Relaxed crystal structures

Ga7MoSi8O28 (P1), relaxed in r2SCAN:
{"group": "P1", "cell": {"a": 9.431, "b": 9.497, "c": 5.46, "alpha": 91.24, "beta": 101.03, "gamma": 88.61}, "sites": [["Mo", "1a", 0.2041, 0.1579, 0.6062], ["Ga", "1a", 0.6786, 0.1806, 0.6501], ["Ga", "1a", 0.3248, 0.6787, 0.8796], ["Ga", "1a", 0.8257, 0.6743, 0.8534], ["Ga", "1a", 0.3091, 0.8278, 0.3862], ["Ga", "1a", 0.8259, 0.82, 0.3553], ["Ga", "1a", 0.1783, 0.3261, 0.1145], ["Ga", "1a", 0.6715, 0.3216, 0.1485], ["Si", "1a", 0.0751, 0.5982, 0.3269], ["Si", "1a", 0.576, 0.6096, 0.3426], ["Si", "1a", 0.4272, 0.104, 0.1902], ["Si", "1a", 0.9247, 0.1012, 0.1543], ["Si", "1a", 0.4282, 0.4061, 0.6679], ["Si", "1a", 0.9285, 0.3913, 0.6553], ["Si", "1a", 0.0721, 0.8856, 0.8226], ["Si", "1a", 0.5742, 0.8958, 0.8453], ["O", "1a", -0.0127, 0.0018, -0.0425], ["O", "1a", 0.5061, -0.0133, 0.0484], ["O", "1a", -0.0066, 0.491, 0.4724], ["O", "1a", 0.5182, 0.5123, 0.5366], ["O", "1a", 0.0617, 0.2007, 0.2762], ["O", "1a", 0.5532, 0.2119, 0.3195], ["O", "1a", 0.4412, 0.7123, 0.2126], ["O", "1a", 0.9499, 0.7097, 0.1895], ["O", "1a", 0.4396, 0.797, 0.7073], ["O", "1a", 0.9489, 0.7766, 0.6882], ["O", "1a", 0.062, 0.2877, 0.7863], ["O", "1a", 0.5482, 0.2904, 0.8101], ["O", "1a", 0.1425, 0.5147, 0.1174], ["O", "1a", 0.6478, 0.5113, 0.1549], ["O", "1a", 0.3434, 0.0272, 0.3865], ["O", "1a", 0.8559, 0.0085, 0.3437], ["O", "1a", 0.3549, 0.4893, 0.8717], ["O", "1a", 0.8516, 0.4855, 0.842], ["O", "1a", 0.1479, 0.9527, 0.6151], ["O", "1a", 0.6405, 0.9934, 0.6616], ["O", "1a", 0.2041, 0.6839, 0.5136], ["O", "1a", 0.7011, 0.7102, 0.504], ["O", "1a", 0.3052, 0.1905, -0.0042], ["O", "1a", 0.7973, 0.2037, 0.9962], ["O", "1a", 0.302, 0.3283, 0.4661], ["O", "1a", 0.8014, 0.2913, 0.4926], ["O", "1a", 0.1996, 0.8054, 0.0235], ["O", "1a", 0.7012, 0.7937, 0.0033]]}

Ga7TcSi8O28 (P1), relaxed in r2SCAN:
{"group": "P1", "cell": {"a": 9.444, "b": 9.456, "c": 5.491, "alpha": 91.01, "beta": 101.31, "gamma": 88.88}, "sites": [["Tc", "1a", 0.197, 0.162, 0.6119], ["Ga", "1a", 0.6781, 0.1812, 0.6485], ["Ga", "1a", 0.3245, 0.6805, 0.8684], ["Ga", "1a", 0.8249, 0.6747, 0.8522], ["Ga", "1a", 0.3181, 0.8248, 0.3728], ["Ga", "1a", 0.826, 0.8195, 0.3545], ["Ga", "1a", 0.177, 0.3234, 0.1179], ["Ga", "1a", 0.6703, 0.3196, 0.1462], ["Si", "1a", 0.0763, 0.5996, 0.3251], ["Si", "1a", 0.5769, 0.6072, 0.3377], ["Si", "1a", 0.4249, 0.1032, 0.1869], ["Si", "1a", 0.9223, 0.1014, 0.1626], ["Si", "1a", 0.4271, 0.4043, 0.6658], ["Si", "1a", 0.9291, 0.3918, 0.6539], ["Si", "1a", 0.0692, 0.8874, 0.8308], ["Si", "1a", 0.574, 0.8969, 0.8449], ["O", "1a", -0.0167, -0.0054, -0.023], ["O", "1a", 0.5048, -0.0133, 0.0453], ["O", "1a", -0.0021, 0.4926, 0.4776], ["O", "1a", 0.5139, 0.5093, 0.5245], ["O", "1a", 0.0598, 0.2019, 0.2772], ["O", "1a", 0.5518, 0.2114, 0.3185], ["O", "1a", 0.4441, 0.7114, 0.2035], ["O", "1a", 0.9491, 0.7092, 0.188], ["O", "1a", 0.4415, 0.7967, 0.7017], ["O", "1a", 0.949, 0.7773, 0.6876], ["O", "1a", 0.0615, 0.2862, 0.7874], ["O", "1a", 0.5491, 0.2909, 0.8087], ["O", "1a", 0.1448, 0.5137, 0.122], ["O", "1a", 0.6496, 0.5103, 0.1521], ["O", "1a", 0.3405, 0.0235, 0.3783], ["O", "1a", 0.8513, 0.0101, 0.3512], ["O", "1a", 0.3545, 0.4911, 0.8638], ["O", "1a", 0.8534, 0.4854, 0.8404], ["O", "1a", 0.1405, 0.9671, 0.6318], ["O", "1a", 0.6403, 0.9938, 0.6611], ["O", "1a", 0.2035, 0.692, 0.5064], ["O", "1a", 0.7013, 0.7081, 0.5021], ["O", "1a", 0.305, 0.1934, 0.9941], ["O", "1a", 0.7965, 0.2028, 0.997], ["O", "1a", 0.299, 0.3238, 0.4706], ["O", "1a", 0.8012, 0.2922, 0.4915], ["O", "1a", 0.2007, 0.8033, 0.0168], ["O", "1a", 0.7013, 0.7941, 0.002]]}

Ga7TcSi8O28 (P1), relaxed in PBE0:
{"group": "P1", "cell": {"a": 9.509, "b": 9.518, "c": 5.575, "alpha": 90.3, "beta": 102.79, "gamma": 89.52}, "sites": [["Tc", "1a", 0.2042, 0.163, 0.6244], ["Ga", "1a", 0.6761, 0.1844, 0.6523], ["Ga", "1a", 0.3252, 0.6825, 0.853], ["Ga", "1a", 0.8227, 0.6815, 0.8486], ["Ga", "1a", 0.3238, 0.8133, 0.3544], ["Ga", "1a", 0.8275, 0.8164, 0.3498], ["Ga", "1a", 0.1714, 0.3212, 0.1263], ["Ga", "1a", 0.673, 0.3152, 0.1524], ["Si", "1a", 0.074, 0.5977, 0.3326], ["Si", "1a", 0.5784, 0.6035, 0.3324], ["Si", "1a", 0.4265, 0.0975, 0.1744], ["Si", "1a", 0.9245, 0.0973, 0.1641], ["Si", "1a", 0.4295, 0.4071, 0.6644], ["Si", "1a", 0.9235, 0.3985, 0.6677], ["Si", "1a", 0.0706, 0.8888, 0.8364], ["Si", "1a", 0.5748, 0.899, 0.8326], ["O", "1a", -0.0083, -0.0069, -0.0093], ["O", "1a", 0.5011, -0.0053, 0.0101], ["O", "1a", -0.0017, 0.4955, 0.4945], ["O", "1a", 0.5128, 0.5106, 0.5195], ["O", "1a", 0.0621, 0.1965, 0.2958], ["O", "1a", 0.5526, 0.2051, 0.3127], ["O", "1a", 0.4463, 0.706, 0.1902], ["O", "1a", 0.9467, 0.7056, 0.19], ["O", "1a", 0.4445, 0.795, 0.6913], ["O", "1a", 0.9465, 0.7832, 0.6898], ["O", "1a", 0.046, 0.2944, 0.818], ["O", "1a", 0.551, 0.2935, 0.8086], ["O", "1a", 0.1445, 0.5095, 0.1453], ["O", "1a", 0.6484, 0.5044, 0.1581], ["O", "1a", 0.3491, 0.0055, 0.3488], ["O", "1a", 0.8535, 0.0048, 0.3447], ["O", "1a", 0.3533, 0.4938, 0.8474], ["O", "1a", 0.8425, 0.4944, 0.8326], ["O", "1a", 0.1424, 0.973, 0.6494], ["O", "1a", 0.6449, 0.9963, 0.6589], ["O", "1a", 0.2024, 0.6963, 0.5009], ["O", "1a", 0.701, 0.7085, 0.4915], ["O", "1a", 0.301, 0.195, 0.9985], ["O", "1a", 0.7975, 0.2009, 0.0058], ["O", "1a", 0.3051, 0.3176, 0.4749], ["O", "1a", 0.7979, 0.2954, 0.5003], ["O", "1a", 0.2007, 0.7944, 0.0069], ["O", "1a", 0.701, 0.7967, -0.0054]]}

Ga7RuSi8O28 (P1), relaxed in r2SCAN:
{"group": "P1", "cell": {"a": 9.476, "b": 9.502, "c": 5.531, "alpha": 90.52, "beta": 101.68, "gamma": 89.25}, "sites": [["Ru", "1a", 0.1955, 0.1594, 0.6323], ["Ga", "1a", 0.6762, 0.1811, 0.6481], ["Ga", "1a", 0.3259, 0.6787, 0.8617], ["Ga", "1a", 0.8218, 0.678, 0.8532], ["Ga", "1a", 0.3206, 0.8172, 0.365], ["Ga", "1a", 0.8257, 0.8185, 0.3537], ["Ga", "1a", 0.1724, 0.324, 0.1324], ["Ga", "1a", 0.6724, 0.3171, 0.1466], ["Si", "1a", 0.074, 0.5995, 0.3296], ["Si", "1a", 0.5776, 0.6042, 0.3346], ["Si", "1a", 0.4262, 0.1005, 0.1819], ["Si", "1a", 0.9245, 0.1011, 0.1552], ["Si", "1a", 0.4279, 0.4032, 0.6638], ["Si", "1a", 0.9239, 0.3963, 0.6621], ["Si", "1a", 0.0728, 0.8859, 0.829], ["Si", "1a", 0.5737, 0.8974, 0.8342], ["O", "1a", 0.0001, 0.0031, -0.0231], ["O", "1a", 0.4971, -0.0043, 0.0096], ["O", "1a", -0.004, 0.4966, 0.4889], ["O", "1a", 0.5142, 0.5084, 0.5229], ["O", "1a", 0.0498, 0.21, 0.2882], ["O", "1a", 0.5556, 0.2051, 0.3144], ["O", "1a", 0.4454, 0.7073, 0.1964], ["O", "1a", 0.9477, 0.709, 0.1899], ["O", "1a", 0.4445, 0.7922, 0.6956], ["O", "1a", 0.9447, 0.7827, 0.6921], ["O", "1a", 0.0517, 0.2927, 0.8065], ["O", "1a", 0.5488, 0.2899, 0.8085], ["O", "1a", 0.1432, 0.5125, 0.1333], ["O", "1a", 0.6482, 0.5068, 0.152], ["O", "1a", 0.35, 0.0098, 0.3642], ["O", "1a", 0.8564, 0.0063, 0.3405], ["O", "1a", 0.3518, 0.4896, 0.8534], ["O", "1a", 0.8457, 0.4899, 0.8406], ["O", "1a", 0.148, 0.9561, 0.6245], ["O", "1a", 0.6462, 0.9916, 0.6546], ["O", "1a", 0.204, 0.6903, 0.5047], ["O", "1a", 0.7012, 0.7064, 0.497], ["O", "1a", 0.3015, 0.199, 1.0131], ["O", "1a", 0.7944, 0.1992, -0.0063], ["O", "1a", 0.3068, 0.3148, 0.4697], ["O", "1a", 0.7985, 0.2952, 0.4956], ["O", "1a", 0.2009, 0.7967, 0.0116], ["O", "1a", 0.6995, 0.7966, 0.0005]]}

Ga7TcSi7O24(PO4) (P1), relaxed in r2SCAN:
{"group": "P1", "cell": {"a": 9.421, "b": 9.527, "c": 5.605, "alpha": 90.45, "beta": 101.78, "gamma": 89.18}, "sites": [["Tc", "1a", 0.2152, 0.162, 0.6338], ["Ga", "1a", 0.6762, 0.1836, 0.648], ["Ga", "1a", 0.3244, 0.6768, 0.8609], ["Ga", "1a", 0.8201, 0.6764, 0.8548], ["Ga", "1a", 0.3266, 0.8131, 0.3762], ["Ga", "1a", 0.8222, 0.8201, 0.3397], ["Ga", "1a", 0.1722, 0.3251, 0.1282], ["Ga", "1a", 0.6717, 0.3142, 0.1466], ["Si", "1a", 0.0736, 0.5977, 0.328], ["Si", "1a", 0.5793, 0.6045, 0.3373], ["Si", "1a", 0.426, 0.0985, 0.1857], ["Si", "1a", 0.9279, 0.1025, 0.1533], ["Si", "1a", 0.4292, 0.4085, 0.6594], ["Si", "1a", 0.9254, 0.396, 0.6632], ["P", "1a", 0.0709, 0.8859, 0.8258], ["Si", "1a", 0.5734, 0.9002, 0.8358], ["O", "1a", 0.0042, 0.994, 0.9776], ["O", "1a", 0.4992, -0.0053, 0.0151], ["O", "1a", -0.0037, 0.4986, 0.4915], ["O", "1a", 0.5235, 0.5193, 0.5435], ["O", "1a", 0.0524, 0.2078, 0.2794], ["O", "1a", 0.5587, 0.2006, 0.3167], ["O", "1a", 0.4413, 0.7042, 0.1964], ["O", "1a", 0.946, 0.7081, 0.1911], ["O", "1a", 0.4432, 0.794, 0.7028], ["O", "1a", 0.9463, 0.7873, 0.7037], ["O", "1a", 0.0499, 0.2954, 0.8125], ["O", "1a", 0.5489, 0.2928, 0.8061], ["O", "1a", 0.1395, 0.5154, 0.1274], ["O", "1a", 0.6469, 0.5043, 0.1584], ["O", "1a", 0.3513, 0.002, 0.3615], ["O", "1a", 0.858, 0.0045, 0.3303], ["O", "1a", 0.3517, 0.49, 0.852], ["O", "1a", 0.841, 0.4913, 0.8314], ["O", "1a", 0.1351, 0.9494, 0.6307], ["O", "1a", 0.6465, 0.9932, 0.6588], ["O", "1a", 0.2045, 0.6897, 0.5007], ["O", "1a", 0.7031, 0.7112, 0.4898], ["O", "1a", 0.303, 0.1973, 0.0264], ["O", "1a", 0.7939, 0.196, -0.0087], ["O", "1a", 0.3123, 0.3311, 0.4521], ["O", "1a", 0.7993, 0.2956, 0.495], ["O", "1a", 0.1913, 0.798, 0.998], ["O", "1a", 0.6986, 0.7959, -0.004]]}

InGa6TcSi8O28 (P1), relaxed in r2SCAN:
{"group": "P1", "cell": {"a": 9.479, "b": 9.599, "c": 5.553, "alpha": 90.66, "beta": 101.67, "gamma": 88.98}, "sites": [["Tc", "1a", 0.2096, 0.1594, 0.6114], ["Ga", "1a", 0.6743, 0.1808, 0.65], ["Ga", "1a", 0.3256, 0.6734, 0.8722], ["Ga", "1a", 0.8228, 0.6802, 0.8483], ["In", "1a", 0.3016, 0.8299, 0.3733], ["Ga", "1a", 0.8237, 0.8168, 0.3466], ["Ga", "1a", 0.1697, 0.3248, 0.1154], ["Ga", "1a", 0.6771, 0.3189, 0.1518], ["Si", "1a", 0.0686, 0.5923, 0.3345], ["Si", "1a", 0.5765, 0.6037, 0.3373], ["Si", "1a", 0.428, 0.1104, 0.1742], ["Si", "1a", 0.9273, 0.0987, 0.1527], ["Si", "1a", 0.4294, 0.4053, 0.6699], ["Si", "1a", 0.9193, 0.3947, 0.6637], ["Si", "1a", 0.0701, 0.8884, 0.8144], ["Si", "1a", 0.5736, 0.898, 0.8429], ["O", "1a", -0.0023, 0.0033, -0.0355], ["O", "1a", 0.5017, -0.0048, 0.0262], ["O", "1a", -0.0185, 0.4871, 0.4695], ["O", "1a", 0.5123, 0.5107, 0.5278], ["O", "1a", 0.0616, 0.1986, 0.2855], ["O", "1a", 0.5544, 0.2133, 0.3112], ["O", "1a", 0.445, 0.7034, 0.195], ["O", "1a", 0.9487, 0.7063, 0.1894], ["O", "1a", 0.4443, 0.7929, 0.7153], ["O", "1a", 0.9418, 0.7859, 0.6831], ["O", "1a", 0.0472, 0.2967, 0.8099], ["O", "1a", 0.5508, 0.2914, 0.8093], ["O", "1a", 0.1452, 0.5122, 0.1402], ["O", "1a", 0.6513, 0.5058, 0.1619], ["O", "1a", 0.3499, 0.0361, 0.3686], ["O", "1a", 0.8597, 0.0029, 0.3345], ["O", "1a", 0.356, 0.4864, 0.867], ["O", "1a", 0.8415, 0.4937, 0.8345], ["O", "1a", 0.1495, 0.9612, 0.6177], ["O", "1a", 0.6408, 0.9941, 0.6602], ["O", "1a", 0.1921, 0.6772, 0.5297], ["O", "1a", 0.6987, 0.7084, 0.4954], ["O", "1a", 0.3018, 0.1996, 0.9898], ["O", "1a", 0.7978, 0.2004, 0.0003], ["O", "1a", 0.3021, 0.3222, 0.4778], ["O", "1a", 0.7972, 0.2906, 0.5014], ["O", "1a", 0.1951, 0.7979, -0.0035], ["O", "1a", 0.7027, 0.7983, 0.0002]]}

InGa6TcSi8O28 (P1), relaxed in r2SCAN:
{"group": "P1", "cell": {"a": 9.42, "b": 9.571, "c": 5.483, "alpha": 91.21, "beta": 100.62, "gamma": 88.61}, "sites": [["Tc", "1a", 0.1978, 0.1663, 0.6032], ["Ga", "1a", 0.676, 0.1784, 0.649], ["Ga", "1a", 0.323, 0.671, 0.8808], ["Ga", "1a", 0.8236, 0.6759, 0.8522], ["In", "1a", 0.2987, 0.8386, 0.3852], ["Ga", "1a", 0.8227, 0.8199, 0.3525], ["Ga", "1a", 0.1778, 0.3288, 0.1119], ["Ga", "1a", 0.6743, 0.3217, 0.1471], ["Si", "1a", 0.0701, 0.5946, 0.3285], ["Si", "1a", 0.5757, 0.6058, 0.342], ["Si", "1a", 0.4249, 0.114, 0.1867], ["Si", "1a", 0.9258, 0.1025, 0.1566], ["Si", "1a", 0.4274, 0.4028, 0.6689], ["Si", "1a", 0.9246, 0.3904, 0.653], ["Si", "1a", 0.0692, 0.8884, 0.8146], ["Si", "1a", 0.5706, 0.8962, 0.8577], ["O", "1a", -0.0069, 0.0039, -0.0364], ["O", "1a", 0.499, -0.0142, 0.0601], ["O", "1a", -0.0178, 0.4851, 0.4561], ["O", "1a", 0.515, 0.5093, 0.5337], ["O", "1a", 0.0617, 0.204, 0.2741], ["O", "1a", 0.5546, 0.2156, 0.3155], ["O", "1a", 0.4422, 0.7043, 0.2046], ["O", "1a", 0.9491, 0.709, 0.19], ["O", "1a", 0.4418, 0.793, 0.7232], ["O", "1a", 0.9423, 0.7839, 0.6851], ["O", "1a", 0.0615, 0.2909, 0.7841], ["O", "1a", 0.5496, 0.29, 0.8087], ["O", "1a", 0.1431, 0.5166, 0.1197], ["O", "1a", 0.6526, 0.5093, 0.1589], ["O", "1a", 0.3414, 0.0518, 0.3949], ["O", "1a", 0.8556, 0.008, 0.3417], ["O", "1a", 0.3563, 0.4836, 0.8767], ["O", "1a", 0.8518, 0.4881, 0.8394], ["O", "1a", 0.1456, 0.961, 0.6103], ["O", "1a", 0.6346, 0.9941, 0.6712], ["O", "1a", 0.1933, 0.6745, 0.5304], ["O", "1a", 0.6988, 0.7081, 0.5039], ["O", "1a", 0.3055, 0.1976, 0.9875], ["O", "1a", 0.7986, 0.203, 0.9965], ["O", "1a", 0.2965, 0.3303, 0.4694], ["O", "1a", 0.8004, 0.2878, 0.4971], ["O", "1a", 0.1954, 0.8034, 0.003], ["O", "1a", 0.7018, 0.7967, 0.0083]]}

Ga7GeTcSi7O28 (P1), relaxed in r2SCAN:
{"group": "P1", "cell": {"a": 9.553, "b": 9.548, "c": 5.546, "alpha": 90.32, "beta": 102.58, "gamma": 89.52}, "sites": [["Tc", "1a", 0.2034, 0.1584, 0.6173], ["Ga", "1a", 0.6788, 0.1803, 0.6522], ["Ga", "1a", 0.323, 0.6843, 0.8569], ["Ga", "1a", 0.8224, 0.68, 0.8457], ["Ga", "1a", 0.3229, 0.8152, 0.3582], ["Ga", "1a", 0.829, 0.8177, 0.348], ["Ga", "1a", 0.1716, 0.3229, 0.1186], ["Ga", "1a", 0.6752, 0.3144, 0.1554], ["Si", "1a", 0.0726, 0.5985, 0.3322], ["Si", "1a", 0.5792, 0.6066, 0.3314], ["Si", "1a", 0.4274, 0.0986, 0.1746], ["Si", "1a", 0.9251, 0.0969, 0.1613], ["Ge", "1a", 0.4279, 0.4069, 0.6735], ["Si", "1a", 0.9229, 0.3983, 0.6678], ["Si", "1a", 0.0702, 0.8872, 0.8345], ["Si", "1a", 0.5753, 0.8981, 0.8339], ["O", "1a", -0.01, -0.0067, -0.0163], ["O", "1a", 0.5061, -0.005, 0.0166], ["O", "1a", -0.0053, 0.4974, 0.4933], ["O", "1a", 0.5238, 0.523, 0.5415], ["O", "1a", 0.0614, 0.1959, 0.2907], ["O", "1a", 0.5518, 0.2067, 0.3173], ["O", "1a", 0.4464, 0.7087, 0.1923], ["O", "1a", 0.9478, 0.7077, 0.1877], ["O", "1a", 0.4424, 0.7969, 0.6945], ["O", "1a", 0.948, 0.7807, 0.6884], ["O", "1a", 0.0456, 0.2935, 0.8135], ["O", "1a", 0.555, 0.2827, 0.8193], ["O", "1a", 0.14, 0.5102, 0.141], ["O", "1a", 0.6412, 0.503, 0.1516], ["O", "1a", 0.3487, 0.0071, 0.3496], ["O", "1a", 0.8545, 0.0058, 0.3458], ["O", "1a", 0.3389, 0.4936, 0.8681], ["O", "1a", 0.8419, 0.4926, 0.8366], ["O", "1a", 0.1428, 0.9671, 0.6416], ["O", "1a", 0.6457, 0.9928, 0.6553], ["O", "1a", 0.2031, 0.6938, 0.5027], ["O", "1a", 0.704, 0.7097, 0.4876], ["O", "1a", 0.3024, 0.1939, 0.9927], ["O", "1a", 0.7994, 0.2003, 0.0035], ["O", "1a", 0.2986, 0.3139, 0.46], ["O", "1a", 0.7981, 0.2952, 0.4984], ["O", "1a", 0.2, 0.7964, 0.0116], ["O", "1a", 0.7008, 0.7949, -0.0064]]}

Ga6AlTcSi8O28 (P1), relaxed in r2SCAN:
{"group": "P1", "cell": {"a": 9.491, "b": 9.503, "c": 5.52, "alpha": 90.23, "beta": 102.69, "gamma": 89.62}, "sites": [["Tc", "1a", 0.2042, 0.1617, 0.6249], ["Ga", "1a", 0.6766, 0.1828, 0.65], ["Ga", "1a", 0.3249, 0.6832, 0.8543], ["Ga", "1a", 0.8221, 0.6798, 0.851], ["Al", "1a", 0.3252, 0.8112, 0.3553], ["Ga", "1a", 0.8275, 0.8183, 0.3528], ["Ga", "1a", 0.1727, 0.3233, 0.1259], ["Ga", "1a", 0.6721, 0.3168, 0.15], ["Si", "1a", 0.0752, 0.5997, 0.3311], ["Si", "1a", 0.578, 0.605, 0.332], ["Si", "1a", 0.4267, 0.0949, 0.1741], ["Si", "1a", 0.9242, 0.0986, 0.1634], ["Si", "1a", 0.4291, 0.4071, 0.6662], ["Si", "1a", 0.9238, 0.3983, 0.6672], ["Si", "1a", 0.0722, 0.8877, 0.8399], ["Si", "1a", 0.5749, 0.898, 0.826], ["O", "1a", -0.0087, -0.0059, -0.0113], ["O", "1a", 0.502, -0.0025, 0.0006], ["O", "1a", 0.0005, 0.4966, 0.4959], ["O", "1a", 0.5141, 0.5103, 0.5215], ["O", "1a", 0.0613, 0.1984, 0.2959], ["O", "1a", 0.5515, 0.205, 0.3133], ["O", "1a", 0.4449, 0.709, 0.1962], ["O", "1a", 0.9469, 0.7079, 0.1903], ["O", "1a", 0.4429, 0.795, 0.6822], ["O", "1a", 0.9491, 0.7806, 0.6919], ["O", "1a", 0.0456, 0.2926, 0.8174], ["O", "1a", 0.5495, 0.2916, 0.8088], ["O", "1a", 0.1433, 0.5123, 0.137], ["O", "1a", 0.6472, 0.507, 0.1524], ["O", "1a", 0.3517, -0.0033, 0.3446], ["O", "1a", 0.8539, 0.007, 0.3493], ["O", "1a", 0.353, 0.4936, 0.8528], ["O", "1a", 0.8419, 0.4921, 0.8363], ["O", "1a", 0.1452, 0.9687, 0.6469], ["O", "1a", 0.6485, 0.9932, 0.6506], ["O", "1a", 0.2059, 0.6976, 0.4966], ["O", "1a", 0.7016, 0.7085, 0.495], ["O", "1a", 0.3005, 0.1939, 1.0004], ["O", "1a", 0.7966, 0.201, 0.0017], ["O", "1a", 0.3036, 0.3198, 0.4727], ["O", "1a", 0.7979, 0.2964, 0.4953], ["O", "1a", 0.203, 0.7962, 0.0186], ["O", "1a", 0.6992, 0.796, -0.0039]]}

Ga7TcSi8O28 (P2), relaxed in r2SCAN:
{"group": "P2", "cell": {"a": 6.268, "b": 8.16, "c": 9.288, "beta": 104.03}, "sites": [["Tc", "1a", 0, 0.3166, 0], ["Ga", "1a", 0, 0.6967, 0], ["Ga", "1b", 0, 0.3096, 0.5], ["Ga", "1b", 0, 0.6893, 0.5], ["Ga", "1c", 0.5, 0.8098, 0], ["Ga", "1c", 0.5, 0.1842, 0], ["Ga", "1d", 0.5, 0.8113, 0.5], ["Ga", "1d", 0.5, 0.1884, 0.5], ["Si", "2e", 0.2365, 0.0006, 0.2035], ["Si", "2e", 0.2185, 0, 0.7034], ["Si", "2e", 0.7263, 0.5004, 0.2044], ["Si", "2e", 0.7252, 0.5007, 0.6989], ["O", "2e", 0.006, 0.008, 0.246], ["O", "2e", 0.5077, 0.4929, 0.2609], ["O", "2e", 0.4102, -0.0027, 0.3666], ["O", "2e", 0.399, -0.004, 0.8641], ["O", "2e", 0.915, 0.5002, 0.3622], ["O", "2e", 0.8924, 0.5141, 0.8651], ["O", "2e", 0.2575, 0.1661, 0.1109], ["O", "2e", 0.2353, 0.8362, 0.1032], ["O", "2e", 0.2294, 0.1652, 0.6056], ["O", "2e", 0.2233, 0.8346, 0.606], ["O", "2e", 0.7279, 0.6652, 0.106], ["O", "2e", 0.7335, 0.3358, 0.1037], ["O", "2e", 0.7283, 0.6666, 0.6009], ["O", "2e", 0.7332, 0.3331, 0.603]]}

Ga7TcSi8O28 (P1), relaxed in r2SCAN:
{"group": "P1", "cell": {"a": 9.625, "b": 9.472, "c": 5.426, "alpha": 90.02, "beta": 102.93, "gamma": 88.59}, "sites": [["Tc", "1a", 0.0678, 0.8952, 0.7167], ["Ga", "1a", 0.6776, 0.1717, 0.6564], ["Ga", "1a", 0.3222, 0.6878, 0.8488], ["Ga", "1a", 0.8086, 0.6665, 0.8613], ["Ga", "1a", 0.3117, 0.8251, 0.3258], ["Ga", "1a", 0.8033, 0.809, 0.3587], ["Ga", "1a", 0.1721, 0.3202, 0.1585], ["Ga", "1a", 0.6746, 0.3137, 0.1543], ["Si", "1a", 0.0641, 0.6055, 0.3349], ["Si", "1a", 0.5622, 0.5938, 0.3235], ["Si", "1a", 0.4257, 0.1072, 0.1475], ["Si", "1a", 0.9362, 0.0914, 0.1713], ["Si", "1a", 0.4234, 0.3977, 0.6706], ["Si", "1a", 0.9211, 0.3935, 0.664], ["Si", "1a", 0.1805, 0.1993, 0.6596], ["Si", "1a", 0.5681, 0.8975, 0.81], ["O", "1a", 0.9954, 0.0204, 0.9561], ["O", "1a", 0.5039, 0.0178, -0.0352], ["O", "1a", -0.0053, 0.4951, 0.4987], ["O", "1a", 0.4765, 0.4851, 0.4596], ["O", "1a", 0.0591, 0.2064, 0.3331], ["O", "1a", 0.5515, 0.2071, 0.3114], ["O", "1a", 0.4456, 0.7111, 0.1819], ["O", "1a", 0.9285, 0.7007, 0.1873], ["O", "1a", 0.4358, 0.7967, 0.6722], ["O", "1a", 0.9162, 0.7613, 0.6794], ["O", "1a", 0.0622, 0.2895, 0.7973], ["O", "1a", 0.5546, 0.2919, 0.8074], ["O", "1a", 0.1497, 0.5093, 0.171], ["O", "1a", 0.6469, 0.5047, 0.1483], ["O", "1a", 0.353, 0.0108, 0.3164], ["O", "1a", 0.8938, -0.0116, 0.3827], ["O", "1a", 0.3525, 0.4984, 0.8437], ["O", "1a", 0.8525, 0.475, 0.8655], ["O", "1a", 0.2091, 0.0351, 0.6776], ["O", "1a", 0.6512, 0.9802, 0.6269], ["O", "1a", 0.1769, 0.7218, 0.502], ["O", "1a", 0.678, 0.6864, 0.5171], ["O", "1a", 0.3012, 0.2241, 0.9933], ["O", "1a", 0.7941, 0.1883, 0.0212], ["O", "1a", 0.2893, 0.2954, 0.524], ["O", "1a", 0.7995, 0.288, 0.5063], ["O", "1a", 0.1983, 0.7901, -0.0018], ["O", "1a", 0.6866, 0.7982, 0.0083]]}
